Relaxed structures from a DFT study of CH2NCH2 adsorbed on Si-terminated NiSi2(111)

They can include metastable forms and reference structures, such as a clean host or a free molecule. Learned potentials proposed many of the starting structures, and made any amorphous part.

A slab (C2H4NNi36Si72), relaxed in rev-vdW-DF2 with the first 54 atoms held:
115
Lattice="11.5344 0 0 -5.7672 9.9891 0 0 0 27.5" pbc="T T F"
Si 0 2.22 6
Si 3.845 2.22 6
Si 7.69 2.22 6
Si -1.922 5.55 6
Si 1.922 5.55 6
Si 5.767 5.55 6
Si -3.845 8.879 6
Si 0 8.879 6
Si 3.845 8.879 6
Ni 1.922 1.11 6.785
Ni 5.767 1.11 6.785
Ni 9.612 1.11 6.785
Ni 0 4.44 6.785
Ni 3.845 4.44 6.785
Ni 7.69 4.44 6.785
Ni -1.922 7.769 6.785
Ni 1.922 7.769 6.785
Ni 5.767 7.769 6.785
Si 0 0 7.57
Si 3.845 0 7.57
Si 7.69 0 7.57
Si -1.922 3.33 7.57
Si 1.922 3.33 7.57
Si 5.767 3.33 7.57
Si -3.845 6.659 7.57
Si 0 6.659 7.57
Si 3.845 6.659 7.57
Si 1.922 1.11 9.139
Si 5.767 1.11 9.139
Si 9.612 1.11 9.139
Si 0 4.44 9.139
Si 3.845 4.44 9.139
Si 7.69 4.44 9.139
Si -1.922 7.769 9.139
Si 1.922 7.769 9.139
Si 5.767 7.769 9.139
Ni 0 0 9.924
Ni 3.845 0 9.924
Ni 7.69 0 9.924
Ni -1.922 3.33 9.924
Ni 1.922 3.33 9.924
Ni 5.767 3.33 9.924
Ni -3.845 6.659 9.924
Ni 0 6.659 9.924
Ni 3.845 6.659 9.924
Si 0 2.22 10.709
Si 3.845 2.22 10.709
Si 7.69 2.22 10.709
Si -1.922 5.55 10.709
Si 1.922 5.55 10.709
Si 5.767 5.55 10.709
Si -3.845 8.879 10.709
Si 0 8.879 10.709
Si 3.845 8.879 10.709
Si -1.895 3.328 12.262
Si 1.953 3.315 12.268
Si 5.805 3.328 12.263
Si -3.812 6.637 12.293
Si 0.034 6.638 12.274
Si 3.877 6.635 12.273
Si -5.74 9.957 12.279
Si -1.885 9.96 12.279
Si 1.953 9.967 12.273
Ni 0.01 2.208 13.039
Ni 3.902 2.213 13.04
Ni 7.723 2.215 13.039
Ni -1.875 5.528 13.093
Ni 1.957 5.519 13.058
Ni 5.792 5.528 13.093
Ni 3.873 8.849 13.06
Ni -3.809 8.851 13.092
Ni 0.039 8.852 13.063
Si 1.959 1.107 13.715
Si 5.819 1.089 13.811
Si 9.632 1.087 13.811
Si 0.046 4.413 13.891
Si 3.875 4.415 13.891
Si 7.728 4.423 13.866
Si -1.875 7.746 13.879
Si 1.959 7.729 13.855
Si 5.795 7.747 13.877
Si 0.02 2.18 15.393
Si 3.933 2.182 15.394
Si 7.743 2.201 15.411
Si 1.975 5.518 15.439
Si 3.866 8.819 15.445
Si -1.848 5.502 15.487
Si 5.802 5.499 15.484
Si -3.79 8.807 15.496
Si 0.086 8.818 15.45
Ni 1.976 1.085 15.918
Ni 5.852 1.064 16.097
Ni 9.636 1.064 16.096
Ni 0.091 4.35 16.233
Ni 3.865 4.35 16.234
Ni 7.745 4.411 16.175
Ni -1.844 7.728 16.197
Ni 1.977 7.707 16.176
Ni 5.798 7.726 16.195
Si 3.917 0 16.847
Si -5.73 9.987 16.846
Si -1.881 3.263 16.904
Si 5.836 3.263 16.907
Si -3.791 6.63 16.939
Si 0.066 6.598 16.927
Si 3.886 6.598 16.918
Si 1.977 9.951 16.885
Si 1.977 3.194 16.993
N 1.976 1.598 17.987
C 0.724 0.947 18.432
C 3.228 0.949 18.433
H -0.031 1.708 18.692
H 3.982 1.711 18.692
H 0.907 0.321 19.318
H 3.045 0.323 19.319

A slab (C2H4NNi36Si72), relaxed in rev-vdW-DF2 with the first 54 atoms held:
115
Lattice="11.5344 0 0 -5.7672 9.9891 0 0 0 27.5" pbc="T T F"
Si 0 2.22 6
Si 3.845 2.22 6
Si 7.69 2.22 6
Si -1.922 5.55 6
Si 1.922 5.55 6
Si 5.767 5.55 6
Si -3.845 8.879 6
Si 0 8.879 6
Si 3.845 8.879 6
Ni 1.922 1.11 6.785
Ni 5.767 1.11 6.785
Ni 9.612 1.11 6.785
Ni 0 4.44 6.785
Ni 3.845 4.44 6.785
Ni 7.69 4.44 6.785
Ni -1.922 7.769 6.785
Ni 1.922 7.769 6.785
Ni 5.767 7.769 6.785
Si 0 0 7.57
Si 3.845 0 7.57
Si 7.69 0 7.57
Si -1.922 3.33 7.57
Si 1.922 3.33 7.57
Si 5.767 3.33 7.57
Si -3.845 6.659 7.57
Si 0 6.659 7.57
Si 3.845 6.659 7.57
Si 1.922 1.11 9.139
Si 5.767 1.11 9.139
Si 9.612 1.11 9.139
Si 0 4.44 9.139
Si 3.845 4.44 9.139
Si 7.69 4.44 9.139
Si -1.922 7.769 9.139
Si 1.922 7.769 9.139
Si 5.767 7.769 9.139
Ni 0 0 9.924
Ni 3.845 0 9.924
Ni 7.69 0 9.924
Ni -1.922 3.33 9.924
Ni 1.922 3.33 9.924
Ni 5.767 3.33 9.924
Ni -3.845 6.659 9.924
Ni 0 6.659 9.924
Ni 3.845 6.659 9.924
Si 0 2.22 10.709
Si 3.845 2.22 10.709
Si 7.69 2.22 10.709
Si -1.922 5.55 10.709
Si 1.922 5.55 10.709
Si 5.767 5.55 10.709
Si -3.845 8.879 10.709
Si 0 8.879 10.709
Si 3.845 8.879 10.709
Si -1.886 3.298 12.279
Si 1.959 3.308 12.283
Si 5.799 3.306 12.28
Si -3.813 6.641 12.275
Si 0.045 6.644 12.279
Si 3.879 6.649 12.269
Si -5.742 9.964 12.269
Si -1.886 9.974 12.28
Si 1.964 9.965 12.276
Ni -1.876 5.523 13.046
Ni 5.794 5.538 13.03
Ni -3.821 8.862 13.03
Ni 0.035 2.178 13.061
Ni 3.874 2.203 13.07
Ni 7.735 2.189 13.058
Ni 1.976 5.54 13.061
Ni 0.049 8.856 13.058
Ni 3.89 8.853 13.092
Si 0.056 4.407 13.781
Si 7.709 4.424 13.807
Si -1.9 7.76 13.807
Si 1.962 1.062 13.87
Si 5.806 1.087 13.856
Si 9.649 1.085 13.887
Si 3.906 4.429 13.87
Si 1.962 7.749 13.887
Si 5.824 7.737 13.898
Si -1.844 5.504 15.41
Si 5.826 5.547 15.444
Si -3.814 8.83 15.444
Si 0.067 2.17 15.459
Si 3.902 2.187 15.455
Si 7.745 2.185 15.461
Si 1.999 5.517 15.459
Si 0.058 8.849 15.461
Si 3.876 8.861 15.479
Ni 0.08 4.393 16.04
Ni 7.713 4.409 16.067
Ni -1.884 7.765 16.067
Ni 1.984 1.071 16.169
Ni 5.825 1.077 16.155
Ni 9.669 1.096 16.204
Ni 3.909 4.406 16.169
Ni 1.963 7.727 16.204
Ni 5.788 7.757 16.188
Si 1.961 3.307 16.892
Si 5.835 3.31 16.879
Si -1.857 3.36 16.903
Si 0.006 6.587 16.903
Si 3.901 6.621 16.901
Si -1.871 9.94 16.879
Si -5.706 9.96 16.901
Si 1.972 9.96 16.915
Si -3.266 6.325 17.293
N -2.069 5.634 18.504
C -2.037 4.195 18.691
C -0.806 6.325 18.691
H 8.539 3.826 19.09
H -0.966 7.34 19.09
H -1.225 3.897 19.371
H -0.142 5.771 19.371

A slab (C2H4NNi36Si72), relaxed in rev-vdW-DF2 with the first 54 atoms held:
115
Lattice="11.5344 0 0 -5.7672 9.9891 0 0 0 27.5" pbc="T T F"
Si 0 2.22 6
Si 3.845 2.22 6
Si 7.69 2.22 6
Si -1.922 5.55 6
Si 1.922 5.55 6
Si 5.767 5.55 6
Si -3.845 8.879 6
Si 0 8.879 6
Si 3.845 8.879 6
Ni 1.922 1.11 6.785
Ni 5.767 1.11 6.785
Ni 9.612 1.11 6.785
Ni 0 4.44 6.785
Ni 3.845 4.44 6.785
Ni 7.69 4.44 6.785
Ni -1.922 7.769 6.785
Ni 1.922 7.769 6.785
Ni 5.767 7.769 6.785
Si 0 0 7.57
Si 3.845 0 7.57
Si 7.69 0 7.57
Si -1.922 3.33 7.57
Si 1.922 3.33 7.57
Si 5.767 3.33 7.57
Si -3.845 6.659 7.57
Si 0 6.659 7.57
Si 3.845 6.659 7.57
Si 1.922 1.11 9.139
Si 5.767 1.11 9.139
Si 9.612 1.11 9.139
Si 0 4.44 9.139
Si 3.845 4.44 9.139
Si 7.69 4.44 9.139
Si -1.922 7.769 9.139
Si 1.922 7.769 9.139
Si 5.767 7.769 9.139
Ni 0 0 9.924
Ni 3.845 0 9.924
Ni 7.69 0 9.924
Ni -1.922 3.33 9.924
Ni 1.922 3.33 9.924
Ni 5.767 3.33 9.924
Ni -3.845 6.659 9.924
Ni 0 6.659 9.924
Ni 3.845 6.659 9.924
Si 0 2.22 10.709
Si 3.845 2.22 10.709
Si 7.69 2.22 10.709
Si -1.922 5.55 10.709
Si 1.922 5.55 10.709
Si 5.767 5.55 10.709
Si -3.845 8.879 10.709
Si 0 8.879 10.709
Si 3.845 8.879 10.709
Si -1.881 3.306 12.276
Si 1.948 3.305 12.269
Si 5.804 3.314 12.28
Si -3.813 6.635 12.28
Si 0.036 6.628 12.279
Si 3.882 6.638 12.283
Si -5.733 9.979 12.269
Si -1.89 9.971 12.275
Si 1.968 9.974 12.279
Ni 3.869 2.203 13.03
Ni -3.818 8.867 13.03
Ni 0.046 8.853 13.046
Ni 0.045 2.194 13.092
Ni 7.739 2.196 13.058
Ni -1.877 5.519 13.058
Ni 1.957 5.508 13.061
Ni 5.796 5.533 13.07
Ni 3.899 8.87 13.061
Si 5.79 1.101 13.807
Si 1.979 7.737 13.78
Si -1.903 7.754 13.807
Si 1.979 1.077 13.898
Si 9.652 1.09 13.887
Si 0.038 4.415 13.887
Si 3.885 4.392 13.87
Si 7.729 4.417 13.856
Si 5.829 7.759 13.87
Si 3.877 2.169 15.445
Si 0.079 8.833 15.409
Si -3.785 8.877 15.445
Si 0.032 2.201 15.479
Si 7.748 2.189 15.461
Si -1.867 5.514 15.461
Si 1.99 5.498 15.459
Si 5.825 5.516 15.455
Si 3.922 8.847 15.459
Ni 2.004 7.722 16.038
Ni 5.806 1.105 16.068
Ni -1.898 7.738 16.068
Ni 1.943 1.098 16.187
Ni 9.653 1.067 16.204
Ni 0.058 4.425 16.204
Ni 3.907 4.4 16.169
Ni 7.748 4.406 16.155
Ni 5.833 7.735 16.169
Si -1.872 3.301 16.914
Si 1.984 3.3 16.9
Si 5.819 3.28 16.879
Si -3.776 6.639 16.879
Si 3.884 6.637 16.892
Si 0.067 6.689 16.902
Si 1.93 9.916 16.903
Si -5.711 9.951 16.901
Si -1.34 9.652 17.296
N -0.143 8.961 18.505
C -0.109 7.522 18.691
C 1.121 9.653 18.691
H 6.728 0.679 19.09
H -1.067 7.152 19.091
H 0.704 7.225 19.37
H 1.784 9.098 19.371
